Relaxed structures: P21/c MoO2(010) on P63/mmc Ti2AlC(0001)

4 cells of MoO2(010) on 13 of Ti2AlC(0001), with [101] along [7-5-20]; the film is strained by −0.3% and −2.4% in the plane and +1.7% along its normal. The learned potential PET-MAD placed the film on the substrate, for up to three pairs of terminations. DFT then relaxed up to 6 Å on each side of the interface, with the rest of the substrate held and the rest of the film rigid, and the same atoms of each slab alone.

The interface (26 Al, 26 C, 40 Mo, 80 O and 52 Ti atoms), relaxed in r2SCAN+rVV10:
224
Lattice="-3.052 10.5724 0 -7.63 -7.9293 0 0 0 38.4" pbc="T T F"
Al -7.624 -6.169 6.657
Al -6.098 -3.526 6.657
Al -7.624 -0.883 6.657
Al -4.572 -0.883 6.657
Al -1.52 -0.883 6.657
Al -9.15 1.76 6.657
Al -6.098 1.76 6.657
Al -3.046 1.76 6.657
Al -7.624 4.403 6.657
Al -4.572 4.403 6.657
Al -1.52 4.403 6.657
Al -6.098 7.046 6.657
Al -3.046 7.046 6.657
Ti -7.629 -4.406 8.889
Ti -4.577 -4.406 8.889
Ti -9.155 -1.762 8.889
Ti -6.103 -1.763 8.889
Ti -3.051 -1.762 8.889
Ti -7.629 0.881 8.889
Ti -4.577 0.881 8.889
Ti -1.525 0.881 8.889
Ti -9.155 3.524 8.889
Ti -6.103 3.524 8.889
Ti -3.051 3.524 8.889
Ti -4.577 6.167 8.889
Ti -3.051 8.81 8.889
C -6.103 -5.287 10.053
C -7.629 -2.644 10.053
C -4.577 -2.644 10.053
C -9.155 -0.001 10.053
C -6.103 -0.001 10.053
C -3.051 -0.001 10.053
C -7.629 2.642 10.053
C -4.577 2.642 10.053
C -1.525 2.642 10.053
C -6.103 5.285 10.053
C -3.051 5.285 10.053
C -4.577 7.929 10.053
C -3.051 10.572 10.053
Ti -7.629 -6.168 11.199
Ti -6.103 -3.525 11.199
Ti -7.629 -0.882 11.199
Ti -4.577 -0.881 11.199
Ti -1.525 -0.881 11.199
Ti -9.155 1.762 11.199
Ti -6.103 1.762 11.199
Ti -3.051 1.762 11.199
Ti -7.629 4.405 11.199
Ti -4.577 4.405 11.199
Ti -1.525 4.405 11.199
Ti -6.103 7.048 11.199
Ti -3.051 7.048 11.199
Al -7.63 -4.405 13.448
Al -4.578 -4.405 13.448
Al -9.156 -1.762 13.448
Al -6.104 -1.762 13.448
Al -3.052 -1.762 13.448
Al -7.63 0.881 13.448
Al -4.578 0.881 13.448
Al -1.526 0.881 13.448
Al -9.156 3.524 13.448
Al -6.104 3.524 13.448
Al -3.052 3.524 13.448
Al -4.578 6.167 13.448
Al -3.052 8.81 13.448
Ti -7.632 -6.167 15.738
Ti -6.097 -3.506 15.725
Ti -7.621 -0.878 15.71
Ti -4.587 -0.89 15.733
Ti -1.513 -0.877 15.723
Ti -9.176 1.769 15.702
Ti -6.1 1.751 15.714
Ti -3.067 1.773 15.679
Ti -7.639 4.425 15.702
Ti -4.599 4.418 15.665
Ti -1.545 4.409 15.724
Ti -3.068 7.045 15.707
Ti -6.112 7.058 15.685
C -7.657 -2.621 16.826
C -9.173 -0.01 16.776
C -3.041 0.02 16.847
C -7.624 2.637 16.79
C -4.551 7.948 16.85
C -6.101 -5.256 16.858
C -4.595 -2.634 16.914
C -6.095 -0.019 16.866
C -10.678 2.634 16.917
C -4.616 2.631 16.854
C -1.532 2.653 16.886
C -6.136 5.288 16.851
C -3.067 5.295 16.851
Ti -7.588 -4.376 18.018
Ti -3.025 -1.806 18.016
Ti -7.643 0.895 17.972
Ti -1.56 0.908 17.989
Ti -9.065 3.533 18.002
Ti -3.151 3.521 17.951
Ti -6.126 3.551 18.02
Ti -4.648 6.174 17.971
Ti -4.548 -4.332 18.072
Ti -6.214 -1.768 18.101
Ti -9.169 -1.728 18.058
Ti -4.529 0.804 18.052
Ti -2.989 8.791 18.089
O -3.124 1.853 19.23
O -4.822 4.358 19.277
O -5.892 7.085 19.337
O -9.043 0.371 19.399
O -7.831 -2.153 19.489
O -3.876 -0.727 19.518
O -9.671 3.082 19.737
O -7.661 -4.995 19.791
Mo -5.882 -5.705 20.517
Mo -2.1 -1.618 20.485
Mo -7.356 -0.341 20.49
Mo -8.139 1.946 20.536
Mo -6.583 -3.403 20.583
Mo -3.38 3.692 20.61
Mo -4.295 5.944 20.618
Mo -2.868 0.65 20.771
O -5.965 -1.619 21.413
O -7.508 3.63 21.428
O -3.722 7.671 21.409
O -5.064 -4.17 21.498
O -1.302 -0.145 21.542
O -6.654 1.13 21.557
O -2.142 2.371 21.559
O -2.827 5.186 21.65
O -8.565 -0.875 21.934
O -4.782 3.034 21.852
O -3.224 -2.216 21.978
O -5.68 5.618 21.983
O -6.969 -6.149 22.075
O -7.927 -3.572 22.092
O -4.131 0.328 22.11
O -9.473 1.675 22.058
Mo -6.232 3.9 22.949
Mo -3.902 -3.723 23.041
Mo -4.736 -1.422 22.987
Mo -0.86 2.597 23.033
Mo -2.42 7.888 22.972
Mo -7.701 -7.663 23.08
Mo -9.206 -2.34 23.097
Mo -5.449 1.601 23.061
O -7.574 5.124 23.946
O -6.054 -0.138 23.956
O -2.201 3.852 23.996
O -3.766 9.107 23.96
O -5.414 -2.931 24.059
O -1.579 1.072 24.086
O -6.943 2.405 24.069
O -3.102 6.386 24.094
O -3.517 -0.922 24.449
O -8.836 0.414 24.435
O -5.003 4.379 24.405
O -7.314 -4.873 24.473
O -4.134 1.854 24.535
O -5.667 7.124 24.536
O -7.933 -2.108 24.561
O -9.487 3.163 24.561
Mo -5.802 -5.674 25.452
Mo -6.624 -3.357 25.523
Mo -1.987 -1.709 25.452
Mo -7.328 -0.388 25.452
Mo -2.809 0.608 25.523
Mo -8.15 1.929 25.523
Mo -3.513 3.577 25.452
Mo -4.335 5.894 25.523
O -6.018 -1.633 26.475
O -2.203 2.331 26.475
O -7.544 3.653 26.475
O -3.729 7.618 26.475
O -5.141 -4.171 26.564
O -1.326 -0.207 26.564
O -6.667 1.115 26.564
O -2.852 5.079 26.564
O -7.032 -6.141 26.922
O -3.217 -2.176 26.922
O -8.558 -0.855 26.922
O -4.743 3.11 26.922
O -7.914 -3.614 27.036
O -4.099 0.351 27.036
O -9.44 1.673 27.036
O -5.625 5.637 27.036
Mo -4.713 -1.372 27.909
Mo -0.898 2.593 27.909
Mo -6.239 3.914 27.909
Mo -2.424 7.879 27.909
Mo -3.927 -3.699 27.968
Mo -0.112 0.266 27.968
Mo -5.453 1.587 27.968
Mo -1.638 5.552 27.968
O -5.405 -2.89 29.048
O -6.053 -0.129 28.982
O -1.59 1.074 29.048
O -6.931 2.396 29.048
O -2.239 3.836 28.982
O -7.58 5.157 28.982
O -3.116 6.36 29.048
O -3.764 9.122 28.982
O -7.365 -4.897 29.503
O -3.55 -0.933 29.503
O -8.891 0.389 29.503
O -5.076 4.353 29.503
O -8.051 -2.153 29.581
O -4.236 1.812 29.581
O -9.577 3.134 29.581
O -5.762 7.098 29.581
Mo -5.773 -5.751 30.333
Mo -1.958 -1.786 30.333
Mo -7.299 -0.465 30.333
Mo -3.484 3.5 30.333
Mo -6.582 -3.314 30.42
Mo -2.767 0.651 30.42
Mo -8.108 1.972 30.42
Mo -4.293 5.937 30.42
O -6.439 -1.722 31.497
O -2.624 2.243 31.497
O -7.965 3.564 31.497
O -4.15 7.529 31.497
O -6.044 -4.528 31.776
O -2.229 -0.563 31.776
O -7.57 0.759 31.776
O -3.755 4.723 31.776

The strained slab of P21/c MoO2(010) alone (40 Mo and 80 O atoms), relaxed in r2SCAN+rVV10:
120
Lattice="-3.052 10.5724 0 -7.63 -7.9293 0 0 0 25.6" pbc="T T F"
O -6.544 -4.553 6.663
O -7.322 -1.966 6.678
O -2.734 -0.591 6.665
O -8.069 0.732 6.662
O -3.504 1.999 6.678
O -8.847 3.321 6.677
O -4.258 4.695 6.664
O -5.028 7.286 6.676
Mo -5.763 -5.78 7.934
Mo -1.948 -1.816 7.934
Mo -7.289 -0.493 7.934
Mo -3.474 3.471 7.934
Mo -6.623 -3.181 8
Mo -2.808 0.784 8.001
Mo -8.148 2.106 8
Mo -4.334 6.071 8
O -5.721 -1.533 8.6
O -1.905 2.432 8.598
O -7.247 3.754 8.6
O -3.43 7.718 8.599
O -4.987 -4.082 8.652
O -1.173 -0.118 8.652
O -6.513 1.204 8.652
O -2.699 5.169 8.652
O -6.928 -6.119 9.306
O -3.113 -2.154 9.307
O -8.454 -0.833 9.307
O -4.638 3.132 9.307
O -7.857 -3.536 9.367
O -4.042 0.429 9.368
O -9.383 1.751 9.367
O -5.568 5.716 9.368
Mo -4.663 -1.354 10.332
Mo -0.848 2.611 10.332
Mo -6.189 3.933 10.332
Mo -2.373 7.897 10.332
Mo -3.913 -3.667 10.379
Mo -0.098 0.298 10.379
Mo -5.439 1.62 10.379
Mo -1.624 5.584 10.379
O -6.061 -0.116 11.233
O -2.246 3.849 11.233
O -7.587 5.17 11.233
O -3.772 9.135 11.233
O -5.432 -2.873 11.341
O -1.617 1.091 11.341
O -6.958 2.413 11.341
O -3.143 6.378 11.341
O -7.328 -4.848 11.772
O -7.975 -2.087 11.847
O -3.513 -0.883 11.772
O -8.854 0.439 11.772
O -4.16 1.878 11.847
O -9.501 3.199 11.847
O -5.039 4.403 11.772
O -5.687 7.164 11.847
Mo -5.809 -5.642 12.768
Mo -6.631 -3.325 12.838
Mo -1.994 -1.678 12.768
Mo -7.335 -0.356 12.768
Mo -2.816 0.639 12.838
Mo -8.157 1.961 12.838
Mo -3.52 3.608 12.768
Mo -4.342 5.926 12.838
O -6.024 -1.601 13.791
O -2.209 2.363 13.791
O -7.55 3.685 13.791
O -3.735 7.649 13.791
O -5.147 -4.14 13.88
O -1.332 -0.175 13.88
O -6.673 1.146 13.88
O -2.858 5.111 13.88
O -7.038 -6.109 14.237
O -3.223 -2.144 14.237
O -8.564 -0.823 14.237
O -4.749 3.142 14.237
O -7.921 -3.582 14.351
O -4.106 0.383 14.351
O -9.447 1.704 14.351
O -5.632 5.669 14.351
Mo -4.719 -1.34 15.224
Mo -0.904 2.625 15.224
Mo -6.245 3.946 15.224
Mo -2.43 7.911 15.224
Mo -3.934 -3.667 15.283
Mo -0.119 0.298 15.283
Mo -5.46 1.619 15.283
Mo -1.645 5.584 15.283
O -6.06 -0.097 16.298
O -2.245 3.867 16.298
O -7.586 5.189 16.298
O -3.771 9.154 16.298
O -5.411 -2.859 16.364
O -1.596 1.106 16.364
O -6.937 2.428 16.364
O -3.122 6.392 16.364
O -7.372 -4.866 16.819
O -3.557 -0.901 16.819
O -8.898 0.421 16.819
O -5.083 4.385 16.819
O -8.057 -2.121 16.897
O -4.242 1.844 16.897
O -9.584 3.165 16.897
O -5.769 7.13 16.897
Mo -5.779 -5.719 17.648
Mo -1.964 -1.755 17.648
Mo -7.305 -0.433 17.648
Mo -3.49 3.532 17.648
Mo -6.589 -3.282 17.736
Mo -2.774 0.683 17.736
Mo -8.115 2.004 17.736
Mo -4.3 5.969 17.736
O -6.445 -1.69 18.813
O -2.63 2.275 18.813
O -7.971 3.596 18.813
O -4.156 7.561 18.813
O -6.05 -4.496 19.091
O -2.235 -0.531 19.091
O -7.576 0.791 19.091
O -3.761 4.755 19.091
